Relaxed point defects in PrMg5 (P6/mmm)

Each is one defect in a periodic cell, named by the atoms that it adds and removes. Nearby atoms may have rearranged, and its site needn't be the most stable one. Unless it was free, the lattice is the bulk crystal's, which may come from another functional.

One Pr vacancy (Mg40Pr7), relaxed in r2SCAN:
47
Lattice="5.1215 8.8707 0 5.1215 -8.8707 0 0 0 -13.5596" pbc="T T T"
Mg 2.218 1.361 -12.381
Mg 7.882 1.363 -12.373
Mg 5.051 6.268 -12.381
Mg 5.051 -2.917 -11.981
Mg 5.049 2.998 -11.682
Mg 5.053 -5.821 -11.468
Mg 2.537 -1.465 -11.455
Mg 7.567 -1.467 -11.468
Mg 7.6 -4.389 -10.165
Mg 5.058 0.022 -10.16
Mg 10.173 0.04 -10.236
Mg 7.631 4.478 -10.16
Mg 2.482 1.505 -8.938
Mg 7.63 1.507 -8.929
Mg 5.058 5.967 -8.938
Mg 5.055 -2.92 -8.69
Mg 5.056 2.994 -8.421
Mg 5.057 -5.892 -8.323
Mg 2.483 -1.434 -8.307
Mg 7.631 -1.435 -8.323
Pr 7.614 -4.397 -6.785
Pr 5.06 0.033 -6.781
Pr 10.175 0.038 -6.765
Pr 7.622 4.471 -6.781
Mg 5.056 -2.92 -5.15
Mg 2.488 1.509 -5.248
Mg 7.626 1.51 -5.232
Mg 5.058 5.961 -5.248
Mg 5.055 2.994 -4.901
Mg 5.059 -5.89 -4.594
Mg 2.484 -1.435 -4.577
Mg 7.629 -1.437 -4.594
Mg 7.648 -4.417 -3.416
Mg 5.06 0.078 -3.411
Mg 7.583 4.448 -3.411
Mg 10.172 0.04 -3.307
Mg 2.538 1.543 -2.097
Mg 7.566 1.545 -2.083
Mg 5.053 5.9 -2.097
Mg 5.048 -2.915 -1.912
Mg 5.051 2.997 -1.591
Mg 5.052 -6.237 -1.138
Mg 2.168 -1.252 -1.125
Mg 7.927 -1.258 -1.138
Pr 7.606 -4.392 -0.016
Pr 5.05 0.034 -0.009
Pr 7.616 4.479 -0.009

One interstitial H atom (HMg30Pr6), relaxed in r2SCAN with the lattice free:
37
Lattice="-7.6372 -4.4339 0 7.6372 -4.434 0 0 0 13.6265" pbc="T T T"
Pr -7.489 -4.434 -0.001
H -5.097 -4.434 -0.001
Pr -2.705 -4.434 -0.001
Pr 2.54 -4.434 -0.001
Mg -0.02 -5.901 1.73
Mg 5.1 -5.901 1.73
Mg -0.02 -2.968 1.73
Mg 5.1 -2.968 1.73
Mg 2.54 -7.365 1.872
Mg 2.54 -1.504 1.872
Mg -2.549 -4.434 3.406
Mg 2.54 -4.434 3.41
Mg 7.63 -4.434 3.406
Mg -0.001 -5.916 4.999
Mg 5.081 -5.916 4.999
Mg -0.001 -2.953 4.999
Mg 5.081 -2.953 4.999
Mg -5.097 -5.903 5.092
Mg -5.097 -2.966 5.092
Pr -2.521 -4.434 6.812
Pr 2.54 -4.434 6.812
Pr 7.601 -4.434 6.812
Mg -5.097 -5.903 8.532
Mg -5.097 -2.966 8.532
Mg -0.001 -5.916 8.625
Mg 5.081 -5.916 8.625
Mg -0.001 -2.953 8.625
Mg 5.081 -2.953 8.625
Mg -2.549 -4.434 10.218
Mg 2.54 -4.434 10.215
Mg 7.63 -4.434 10.218
Mg 2.54 -7.365 11.752
Mg 2.54 -1.504 11.752
Mg -0.02 -5.901 11.894
Mg 5.1 -5.901 11.894
Mg -0.02 -2.968 11.894
Mg 5.1 -2.968 11.894

One interstitial He atom (HeMg60Pr12), relaxed in r2SCAN with the lattice free:
73
Lattice="-5.1361 -8.8983 0.0037 -10.2741 0.0011 -0.0025 -0.003 -0.0011 -20.3454" pbc="T T T"
Mg -7.687 -7.377 -19.073
Mg -12.826 -7.367 -18.595
Mg -10.243 -5.906 -18.596
Mg -5.134 -5.906 -18.6
Mg -10.271 -2.937 -18.595
Mg -5.107 -2.938 -18.592
Mg -7.689 -1.449 -18.582
Mg -2.552 -1.431 -18.612
Mg -15.358 -8.893 -16.96
Mg -10.284 -8.896 -16.958
He -7.69 -7.398 -16.955
Mg -12.818 -4.426 -16.961
Mg -7.683 -4.394 -16.959
Mg -12.809 -7.389 -15.324
Mg -10.226 -5.932 -15.31
Mg -5.12 -5.931 -15.316
Mg -10.255 -2.965 -15.324
Mg -5.094 -2.963 -15.321
Mg -7.675 -1.472 -15.348
Mg -2.538 -1.456 -15.326
Mg -7.67 -7.406 -14.831
Pr -12.813 -4.436 -13.567
Pr -10.201 -0.014 -13.556
Pr -5.149 -0.013 -13.552
Pr -7.675 -4.389 -13.548
Mg -10.234 -5.925 -11.864
Mg -5.116 -5.927 -11.866
Mg -2.538 -1.459 -11.871
Mg -12.812 -7.387 -11.768
Mg -10.258 -2.962 -11.769
Mg -5.093 -2.962 -11.766
Mg -7.676 -1.471 -11.771
Mg -7.676 -7.403 -11.642
Mg -15.398 -8.89 -10.162
Mg -10.261 -8.888 -10.159
Mg -12.83 -4.44 -10.181
Mg -7.696 -4.441 -10.16
Mg -10.276 -5.932 -8.579
Mg -5.148 -5.933 -8.583
Mg -2.575 -1.477 -8.585
Mg -12.848 -7.413 -8.518
Mg -7.713 -7.414 -8.463
Mg -10.28 -2.964 -8.519
Mg -5.144 -2.964 -8.517
Mg -7.712 -1.481 -8.536
Pr -7.712 -4.442 -6.785
Pr -2.576 -4.448 -6.786
Pr -5.148 0 -6.789
Pr -0.003 0 -6.789
Mg -12.849 -7.413 -5.051
Mg -7.713 -7.414 -5.099
Mg -10.281 -2.963 -5.052
Mg -10.277 -5.931 -4.996
Mg -5.148 -5.932 -4.995
Mg -5.144 -2.963 -5.05
Mg -7.713 -1.48 -5.042
Mg -2.575 -1.476 -5.002
Mg -10.263 -8.881 -3.411
Mg -5.131 -8.883 -3.41
Mg -7.699 -4.432 -3.41
Mg -2.561 -4.432 -3.393
Mg -7.686 -7.383 -1.919
Mg -12.822 -7.367 -1.803
Mg -10.267 -2.941 -1.802
Mg -5.104 -2.941 -1.8
Mg -7.686 -1.45 -1.806
Mg -10.244 -5.904 -1.71
Mg -5.126 -5.904 -1.712
Mg -2.549 -1.441 -1.717
Pr -15.35 -8.887 -0.025
Pr -10.294 -8.887 -0.022
Pr -7.686 -4.368 -0.021
Pr -2.549 -4.417 -0.006

One interstitial F atom (FMg60Pr12), relaxed in r2SCAN with the lattice free:
73
Lattice="-5.139 -8.9068 -0.0022 -10.283 0.001 0.0023 0.0141 -0.0247 -20.2732" pbc="T T T"
Pr -10.232 -0.073 -20.261
Mg -12.706 -7.435 -18.551
Mg -7.768 -7.446 -18.565
Mg -5.077 -5.892 -18.565
Mg -2.618 -1.61 -18.551
Mg -10.226 -5.911 -18.541
Mg -10.268 -2.977 -18.528
Mg -5.178 -2.996 -18.541
Mg -7.698 -1.493 -18.528
F -5.81 -7.729 -18.147
Mg -12.842 -4.515 -16.894
Mg -7.683 -4.487 -16.911
Mg -5.08 -0.032 -16.894
Mg -10.182 -0.159 -16.792
Mg -12.842 -7.462 -15.297
Mg -10.265 -5.991 -15.28
Mg -5.09 -3.002 -15.28
Mg -2.527 -1.506 -15.298
Mg -7.696 -7.448 -15.177
Mg -5.111 -5.956 -15.177
Mg -10.253 -3.027 -15.246
Mg -7.663 -1.531 -15.246
Pr -12.815 -4.483 -13.517
Pr -7.686 -4.481 -13.517
Pr -10.248 -0.045 -13.519
Pr -5.121 -0.04 -13.517
Mg -12.822 -7.453 -11.782
Mg -7.679 -7.459 -11.759
Mg -10.248 -5.975 -11.782
Mg -5.11 -5.976 -11.759
Mg -5.112 -3.009 -11.782
Mg -2.544 -1.518 -11.782
Mg -10.255 -3.004 -11.749
Mg -7.681 -1.518 -11.749
Mg -10.264 -8.916 -10.144
Mg -5.127 -8.912 -10.14
Mg -12.839 -4.464 -10.142
Mg -7.694 -4.467 -10.144
Mg -12.857 -7.403 -8.517
Mg -7.711 -7.404 -8.508
Mg -10.285 -5.918 -8.516
Mg -5.142 -5.92 -8.508
Mg -10.285 -2.948 -8.499
Mg -5.143 -2.948 -8.516
Mg -7.715 -1.464 -8.499
Mg -2.57 -1.463 -8.517
Pr -10.281 -8.888 -6.768
Pr -5.142 -8.886 -6.762
Pr -7.711 -4.437 -6.768
Pr -2.572 -4.436 -6.768
Mg -12.85 -7.403 -5.017
Mg -7.71 -7.405 -4.999
Mg -10.279 -5.916 -5.023
Mg -5.142 -5.921 -4.999
Mg -5.147 -2.952 -5.023
Mg -10.283 -2.949 -5.027
Mg -7.715 -1.466 -5.027
Mg -2.575 -1.469 -5.017
Mg -10.258 -8.905 -3.389
Mg -12.852 -4.464 -3.387
Mg -7.697 -4.461 -3.401
Mg -10.272 -0.003 -3.381
Mg -12.843 -7.454 -1.754
Mg -10.27 -5.971 -1.768
Mg -10.265 -2.997 -1.782
Mg -5.104 -2.988 -1.768
Mg -7.682 -1.506 -1.782
Mg -2.534 -1.501 -1.755
Mg -7.685 -7.436 -1.729
Mg -5.128 -5.959 -1.729
Pr -12.834 -4.495 -0.012
Pr -7.722 -4.419 -0.032
Pr -5.101 -0.029 -0.012

One interstitial N atom (Mg60NPr12), relaxed in r2SCAN with the lattice free:
73
Lattice="5.1414 8.8866 -0.0023 5.1255 -8.8774 0.0006 0.002 -0.0024 -20.274" pbc="T T T"
Pr 5.105 -8.84 -20.261
N 3.846 -6.658 -20.261
Pr 2.586 -4.476 -20.26
Pr 5.051 -0.044 -20.262
Pr 2.656 4.492 -20.263
Mg 5.102 -5.933 -18.705
Mg 7.732 1.504 -18.706
Mg 5.143 -2.985 -18.462
Mg 7.69 -1.443 -18.465
Mg 2.549 1.508 -18.464
Mg 5.158 2.941 -18.464
Mg 2.571 -1.475 -18.44
Mg 5.136 5.924 -18.442
Mg 2.548 -4.41 -16.875
Mg 0.016 -0.026 -16.876
Mg 5.1 -0.014 -16.872
Mg 2.605 4.464 -16.873
Mg 5.141 -5.908 -15.451
Mg 7.689 1.481 -15.453
Mg 5.126 -2.941 -15.211
Mg 2.561 -1.479 -15.196
Mg 7.703 -1.486 -15.214
Mg 2.578 1.473 -15.213
Mg 5.127 2.977 -15.213
Mg 5.144 5.93 -15.198
Pr 5.101 -8.833 -13.508
Pr 2.588 -4.48 -13.507
Pr 7.66 -4.454 -13.508
Pr 5.172 0.028 -13.508
Mg 2.564 -1.478 -11.771
Mg 5.142 5.929 -11.772
Mg 5.134 -5.913 -11.734
Mg 5.127 -2.945 -11.745
Mg 7.705 -1.481 -11.748
Mg 2.574 1.475 -11.747
Mg 7.699 1.487 -11.733
Mg 5.132 2.976 -11.746
Mg 2.546 -4.407 -10.123
Mg 0.018 -0.03 -10.125
Mg 5.118 -0.004 -10.125
Mg 2.587 4.454 -10.126
Mg 5.132 -5.914 -8.517
Mg 5.126 -2.947 -8.502
Mg 2.563 -1.479 -8.479
Mg 7.704 -1.482 -8.505
Mg 2.573 1.474 -8.504
Mg 7.697 1.485 -8.516
Mg 5.131 2.975 -8.504
Mg 5.142 5.928 -8.479
Pr 5.102 -8.834 -6.74
Pr 2.588 -4.481 -6.739
Pr 7.659 -4.455 -6.742
Pr 5.171 0.027 -6.742
Mg 2.562 -1.48 -5.053
Mg 5.144 5.929 -5.054
Mg 5.128 -2.941 -5.036
Mg 7.704 -1.486 -5.039
Mg 2.579 1.473 -5.038
Mg 5.127 2.977 -5.038
Mg 5.142 -5.909 -4.797
Mg 7.69 1.48 -4.799
Mg 2.547 -4.411 -3.372
Mg 0.016 -0.026 -3.374
Mg 5.101 -0.014 -3.378
Mg 2.605 4.464 -3.379
Mg 5.141 -2.985 -1.785
Mg 2.57 -1.474 -1.809
Mg 7.687 -1.442 -1.788
Mg 2.547 1.509 -1.787
Mg 5.156 2.942 -1.786
Mg 5.134 5.925 -1.811
Mg 5.099 -5.931 -1.544
Mg 7.729 1.505 -1.545

One interstitial P atom (Mg60PPr12), relaxed in r2SCAN with the lattice free:
73
Lattice="5.1417 8.8102 0.0005 5.1418 -8.8102 0.0008 0.0018 -0.0003 -20.5461" pbc="T T T"
Mg 2.581 1.402 -19.172
Mg 7.722 1.443 -18.954
Mg 5.182 -5.959 -18.854
Mg 5.121 2.851 -18.854
Mg 7.721 -1.502 -18.769
Mg 5.153 -3 -18.694
Mg 5.148 5.81 -18.696
Mg 2.579 -1.463 -18.568
Mg 7.719 -4.355 -17.174
Mg 5.192 -0.06 -17.19
Mg 10.244 -0.061 -17.189
Mg 2.576 -4.343 -17.142
Mg 2.574 1.532 -16.19
Mg 7.716 1.482 -15.807
Mg 5.106 -5.755 -15.716
Mg 5.184 3.055 -15.715
Mg 7.715 -1.53 -15.481
Mg 5.095 -2.835 -15.366
Mg 5.194 5.976 -15.366
Mg 2.574 -1.309 -15.268
Pr 5.312 0.258 -13.704
Pr 10.119 0.258 -13.704
P 2.574 0.941 -13.705
Pr 2.574 4.068 -13.705
Pr 7.715 4.269 -13.704
Mg 2.574 -1.309 -12.141
Mg 5.096 -2.835 -12.042
Mg 5.194 5.976 -12.043
Mg 7.715 -1.53 -11.927
Mg 5.105 -5.755 -11.693
Mg 5.183 3.055 -11.692
Mg 7.715 1.483 -11.601
Mg 2.573 1.532 -11.22
Mg 2.571 -4.343 -10.267
Mg 7.712 -4.355 -10.234
Mg 5.187 -0.061 -10.218
Mg 10.239 -0.06 -10.218
Mg 2.568 -1.463 -8.841
Mg 5.142 -3 -8.713
Mg 5.136 5.81 -8.715
Mg 5.168 -5.959 -8.554
Mg 7.71 -1.502 -8.639
Mg 5.107 2.851 -8.554
Mg 7.708 1.443 -8.454
Mg 2.566 1.402 -8.237
Pr 2.567 -4.386 -6.862
Pr 7.709 -4.409 -6.817
Pr 5.155 -0.112 -6.806
Pr 5.121 8.698 -6.807
Mg 5.136 -5.942 -5.088
Mg 7.709 1.437 -5.065
Mg 5.139 2.868 -5.086
Mg 5.136 -3 -5.039
Mg 2.567 -1.507 -5.049
Mg 7.709 -1.516 -5.04
Mg 2.567 1.429 -5.029
Mg 5.139 5.81 -5.04
Mg 5.155 -0.023 -3.431
Mg 2.573 4.337 -3.432
Mg 7.714 4.325 -3.431
Mg 5.133 8.787 -3.432
Mg 5.148 -5.942 -1.776
Mg 5.148 -3 -1.823
Mg 2.579 -1.507 -1.814
Mg 7.72 -1.516 -1.821
Mg 2.579 1.429 -1.834
Mg 7.72 1.437 -1.796
Mg 5.151 2.868 -1.775
Mg 5.151 5.81 -1.823
Pr 5.166 -0.112 -0.055
Pr 5.132 8.698 -0.056
Pr 2.578 -4.386 -0.001
Pr 2.578 4.402 -0.046

One interstitial B atom (BMg60Pr12), relaxed in r2SCAN with the lattice free:
73
Lattice="5.1119 8.8541 -0.0001 5.1119 -8.8541 0.0001 0.0001 -0.0002 -20.4287" pbc="T T T"
Pr 2.56 -4.43 -20.408
Pr 0.286 0.159 -20.408
Pr 4.834 0.159 -20.408
B 2.56 1.472 -20.408
Pr 2.56 4.099 -20.408
Mg 7.672 -1.479 -18.77
Mg 5.139 -2.941 -18.695
Mg 7.672 1.446 -18.695
Mg 5.093 5.913 -18.695
Mg 5.089 -5.89 -18.563
Mg 2.56 -1.51 -18.563
Mg 5.143 2.964 -18.563
Mg 2.56 1.472 -18.061
Mg 2.56 -4.43 -17.003
Mg 7.672 -4.345 -16.975
Mg 5.19 -0.046 -16.975
Mg 10.154 -0.046 -16.975
Mg 5.144 -5.922 -15.374
Mg 5.11 -2.958 -15.398
Mg 7.672 -1.479 -15.434
Mg 2.56 -1.447 -15.375
Mg 7.672 1.479 -15.398
Mg 5.088 2.932 -15.375
Mg 5.122 5.896 -15.398
Mg 2.56 1.472 -15.045
Pr 2.56 -4.43 -13.609
Pr 7.672 -4.391 -13.568
Pr 5.15 -0.023 -13.568
Pr 10.194 -0.023 -13.568
Mg 5.123 -5.91 -11.834
Mg 5.108 -2.959 -11.816
Mg 2.56 -1.471 -11.834
Mg 7.672 -1.479 -11.814
Mg 2.56 1.472 -11.8
Mg 7.672 1.481 -11.816
Mg 5.109 2.944 -11.834
Mg 5.124 5.895 -11.816
Mg 2.56 -4.43 -10.193
Mg 0.011 0.001 -10.193
Mg 5.108 0.001 -10.193
Mg 2.56 4.415 -10.193
Mg 5.123 -5.91 -8.552
Mg 5.108 -2.959 -8.571
Mg 2.56 -1.471 -8.552
Mg 7.672 -1.479 -8.573
Mg 2.56 1.472 -8.587
Mg 7.672 1.482 -8.571
Mg 5.109 2.944 -8.552
Mg 5.124 5.895 -8.571
Pr 2.56 -4.43 -6.778
Pr 7.672 -4.391 -6.818
Pr 5.15 -0.023 -6.818
Pr 10.194 -0.023 -6.818
Mg 2.56 1.473 -5.341
Mg 5.144 -5.922 -5.012
Mg 5.11 -2.958 -4.988
Mg 7.672 -1.479 -4.953
Mg 2.56 -1.446 -5.012
Mg 7.672 1.479 -4.989
Mg 5.088 2.932 -5.012
Mg 5.122 5.896 -4.989
Mg 2.56 -4.43 -3.383
Mg 7.672 -4.345 -3.411
Mg 5.19 -0.046 -3.411
Mg 10.154 -0.046 -3.411
Mg 2.56 1.473 -2.326
Mg 5.089 -5.89 -1.823
Mg 2.56 -1.51 -1.823
Mg 5.143 2.964 -1.823
Mg 5.139 -2.941 -1.691
Mg 7.672 1.446 -1.691
Mg 5.093 5.913 -1.691
Mg 7.672 -1.479 -1.617
